Relaxed structures: Pmc21 AlInN2(010) [wurtzite (10-10)] on Cmcm Ta3N5(110)

3 cells of AlInN2(010) on 1 of Ta3N5(110), with [001] along [1-10]; the film is strained by +4.1% and +2.0% in the plane and −2.1% along its normal. The learned potential PET-MAD placed the film on the substrate, for up to three pairs of terminations. DFT then relaxed up to 6 Å on each side of the interface, with the rest of the substrate held and the rest of the film rigid, and the same atoms of each slab alone.

The strained slab of Pmc21 AlInN2(010) [wurtzite (10-10)] alone (24 Al, 24 In and 48 N atoms), relaxed in r2SCAN+rVV10:
96
Lattice="5.4743 0 0 0 10.272 0 0 0 33.6" pbc="T T F"
N 1.328 2.575 6.679
N 1.328 5.999 6.679
N 1.328 9.423 6.679
In 3.389 2.575 6.793
In 3.389 5.999 6.794
In 3.389 9.423 6.793
Al 0.833 0.863 7.359
Al 0.833 4.287 7.359
Al 0.833 7.711 7.359
N 4.39 0.863 7.561
N 4.39 4.287 7.561
N 4.39 7.711 7.561
N 1.664 0.862 9.14
N 1.664 4.286 9.14
N 1.664 7.71 9.14
Al 3.561 0.863 9.305
Al 3.561 4.287 9.306
Al 3.561 7.711 9.306
In 0.852 2.574 10.133
N 4.104 2.575 10.061
In 0.852 5.998 10.133
N 4.104 5.999 10.061
In 0.852 9.422 10.133
N 4.105 9.423 10.061
In 3.568 2.576 12.17
In 3.568 6.001 12.17
In 3.568 9.425 12.17
N 1.351 2.57 12.263
N 1.351 5.994 12.263
N 1.351 9.418 12.263
Al 0.821 0.862 13.07
Al 0.821 4.286 13.07
Al 0.821 7.71 13.07
N 4.387 0.87 13.193
N 4.387 4.294 13.193
N 4.387 7.718 13.193
N 1.651 0.869 14.766
N 1.651 4.293 14.766
N 1.651 7.717 14.766
Al 3.558 0.862 14.89
Al 3.558 4.286 14.89
Al 3.558 7.71 14.89
N 4.089 2.571 15.697
N 4.089 5.995 15.697
N 4.089 9.419 15.697
In 0.831 2.575 15.79
In 0.831 5.999 15.79
In 0.831 9.423 15.79
In 3.568 2.576 17.81
In 3.568 6.001 17.81
In 3.568 9.425 17.81
N 1.351 2.57 17.903
N 1.351 5.994 17.903
N 1.351 9.418 17.903
Al 0.821 0.862 18.71
Al 0.821 4.286 18.71
Al 0.821 7.71 18.71
N 4.387 0.87 18.833
N 4.387 4.294 18.833
N 4.387 7.718 18.833
N 1.651 0.869 20.406
N 1.651 4.293 20.406
N 1.651 7.717 20.406
Al 3.558 0.862 20.53
Al 3.558 4.286 20.53
Al 3.558 7.71 20.53
N 4.089 2.571 21.336
N 4.089 5.995 21.336
N 4.089 9.419 21.336
In 0.831 2.575 21.43
In 0.831 5.999 21.43
In 0.831 9.423 21.43
N 1.368 2.574 23.536
In 3.59 2.573 23.453
N 1.368 5.998 23.536
In 3.59 5.997 23.453
N 1.368 9.422 23.536
In 3.59 9.421 23.453
Al 0.824 0.863 24.284
Al 0.824 4.287 24.284
Al 0.824 7.71 24.284
N 4.399 0.862 24.46
N 4.399 4.286 24.46
N 4.399 7.71 24.46
N 1.65 0.862 26.035
N 1.65 4.286 26.035
N 1.65 7.71 26.035
Al 3.566 0.861 26.229
Al 3.566 4.285 26.229
Al 3.566 7.709 26.229
In 0.642 2.574 26.787
In 0.642 5.998 26.787
In 0.642 9.422 26.787
N 4.063 2.572 26.923
N 4.063 5.996 26.923
N 4.063 9.421 26.923
